Relaxed structures: P63/mmc Ta2GaC(0001) on Pnnm InS(101)

8 cells of Ta2GaC(0001) on 1 of InS(101), with [11-20] along [10-1]; the film is strained by −0.2% and −3.4% in the plane and +1.7% along its normal. The learned potential PET-MAD placed the film on the substrate, for up to three pairs of terminations. DFT then relaxed up to 6 Å on each side of the interface, with the rest of the substrate held and the rest of the film rigid, and the same atoms of each slab alone.

The interface (16 C, 16 Ga, 32 In, 32 S and 32 Ta atoms), relaxed in r2SCAN+rVV10:
128
Lattice="5.9813 0 0 0 10.6999 0 0 0 48" pbc="T T F"
S 3.587 1.556 6.632
S 0.596 3.794 6.59
S 0.738 7.026 6.701
S 3.728 9.033 6.704
In 3.274 6.56 6.839
In 0.283 9.495 6.833
In 1.133 1.46 7.002
In 4.133 3.897 6.998
In 0.435 6.563 9.23
In 3.429 9.486 9.238
S 0.762 1.569 9.598
S 3.756 3.79 9.598
S 3.869 7.008 9.606
S 0.878 9.044 9.603
In 4.206 1.359 9.889
In 1.222 3.999 9.9
In 3.679 6.625 12.163
In 0.689 9.425 12.163
S 4.036 1.636 12.478
S 1.046 3.714 12.478
S 1.173 6.986 12.589
S 4.163 9.064 12.589
In 1.529 1.275 12.904
In 4.52 4.075 12.904
In 1.065 6.625 15.13
In 4.056 9.425 15.13
S 1.422 1.636 15.444
S 4.413 3.714 15.444
S 4.54 6.986 15.556
S 1.549 9.064 15.556
In 4.896 1.275 15.871
In 1.906 4.075 15.871
In 4.432 6.625 18.097
In 1.442 9.425 18.097
S 4.789 1.636 18.411
S 1.798 3.714 18.411
S 1.925 6.986 18.523
S 4.916 9.064 18.523
In 2.282 1.275 18.838
In 5.273 4.075 18.838
In 1.818 6.625 21.064
In 4.809 9.425 21.064
S 2.175 1.636 21.378
S 5.165 3.714 21.378
S 5.292 6.986 21.49
S 2.301 9.064 21.49
In 5.649 1.275 21.805
In 2.658 4.075 21.805
In 5.334 6.625 23.994
In 2.423 9.394 24.093
S 5.471 1.629 24.31
S 2.595 3.767 24.304
In 0.1 4.055 24.639
S 5.919 8.995 24.802
In 2.934 1.335 24.864
S 2.98 7.031 24.897
In 1.318 1.438 27.238
In 3.992 6.738 27.244
In 5.815 9.398 27.277
In 5.688 4.112 27.386
S 4.271 1.403 28.026
S 2.759 4.052 28.016
S 1.169 6.709 28.032
S 2.689 9.438 27.966
Ta 2.772 0.448 29.786
Ta 5.769 0.475 29.799
Ta 1.262 3.142 29.843
Ta 4.247 3.136 29.803
Ta 2.725 5.798 29.797
Ta 1.256 8.461 29.787
Ta 4.226 8.492 29.775
Ta 5.723 5.811 29.862
C 4.264 1.344 31.081
C 1.27 1.355 31.08
C 2.746 4.025 31.105
C 5.746 4.037 31.101
C 1.24 6.704 31.103
C 4.231 6.72 31.073
C 2.759 9.373 31.076
C 5.738 9.388 31.052
Ta 2.747 7.618 32.346
Ta 5.726 7.62 32.347
Ta 1.254 10.283 32.349
Ta 4.253 10.278 32.335
Ta 2.759 2.256 32.354
Ta 5.75 2.25 32.355
Ta 1.256 4.94 32.363
Ta 4.244 4.938 32.367
Ga 2.75 0.506 34.536
Ga 5.74 0.506 34.536
Ga 1.254 3.181 34.536
Ga 4.245 3.181 34.536
Ga 2.75 5.856 34.536
Ga 5.74 5.856 34.536
Ga 1.254 8.531 34.536
Ga 4.245 8.531 34.536
Ta 2.751 2.259 36.714
Ta 5.742 2.259 36.714
Ta 1.256 4.934 36.714
Ta 4.246 4.934 36.714
Ta 2.751 7.609 36.714
Ta 5.742 7.609 36.714
Ta 1.256 10.284 36.714
Ta 4.246 10.284 36.714
C 1.258 1.358 37.997
C 4.248 1.358 37.997
C 2.753 4.033 37.997
C 5.744 4.033 37.997
C 1.258 6.708 37.997
C 4.248 6.708 37.997
C 2.753 9.383 37.997
C 5.744 9.383 37.997
Ta 2.753 0.458 39.264
Ta 5.744 0.458 39.264
Ta 1.258 3.132 39.264
Ta 4.249 3.132 39.264
Ta 2.753 5.808 39.264
Ta 5.744 5.808 39.264
Ta 1.258 8.482 39.264
Ta 4.249 8.482 39.264
Ga 2.751 2.241 41.428
Ga 5.742 2.241 41.428
Ga 1.256 4.916 41.428
Ga 4.247 4.916 41.428
Ga 2.751 7.591 41.428
Ga 5.742 7.591 41.428
Ga 1.256 10.266 41.428
Ga 4.247 10.266 41.428

The strained slab of P63/mmc Ta2GaC(0001) alone (16 C, 16 Ga and 32 Ta atoms), relaxed in r2SCAN+rVV10:
64
Lattice="5.9813 0 0 0 10.6999 0 0 0 25.6" pbc="T T F"
Ta 2.735 0.463 7.037
Ta 5.726 0.463 7.037
Ta 1.24 3.138 7.037
Ta 4.231 3.138 7.037
Ta 2.735 5.813 7.037
Ta 5.726 5.813 7.037
Ta 1.24 8.488 7.037
Ta 4.231 8.488 7.037
C 1.24 1.369 8.252
C 4.231 1.369 8.252
C 2.735 4.044 8.252
C 5.726 4.044 8.252
C 1.24 6.719 8.252
C 4.231 6.719 8.252
C 2.735 9.394 8.252
C 5.726 9.394 8.252
Ta 2.735 2.275 9.528
Ta 5.726 2.275 9.528
Ta 1.24 4.95 9.528
Ta 4.231 4.95 9.528
Ta 2.735 7.625 9.528
Ta 5.726 7.625 9.528
Ta 1.24 10.3 9.528
Ta 4.231 10.3 9.528
Ga 2.735 0.516 11.721
Ga 5.725 0.516 11.721
Ga 1.239 3.191 11.721
Ga 4.23 3.191 11.721
Ga 2.735 5.866 11.721
Ga 5.725 5.866 11.721
Ga 1.239 8.541 11.721
Ga 4.23 8.541 11.721
Ta 2.736 2.269 13.898
Ta 5.726 2.269 13.898
Ta 1.24 4.944 13.898
Ta 4.231 4.944 13.898
Ta 2.736 7.619 13.898
Ta 5.726 7.619 13.898
Ta 1.24 10.294 13.898
Ta 4.231 10.294 13.898
C 1.242 1.368 15.181
C 4.233 1.368 15.181
C 2.738 4.043 15.181
C 5.728 4.043 15.181
C 1.242 6.718 15.181
C 4.233 6.718 15.181
C 2.738 9.393 15.181
C 5.728 9.393 15.181
Ta 2.738 0.468 16.448
Ta 5.729 0.468 16.448
Ta 1.243 3.143 16.448
Ta 4.234 3.143 16.448
Ta 2.738 5.817 16.448
Ta 5.729 5.817 16.448
Ta 1.243 8.492 16.448
Ta 4.234 8.492 16.448
Ga 2.736 2.251 18.612
Ga 5.727 2.251 18.612
Ga 1.241 4.926 18.612
Ga 4.232 4.926 18.612
Ga 2.736 7.601 18.612
Ga 5.727 7.601 18.612
Ga 1.241 10.276 18.612
Ga 4.232 10.276 18.612
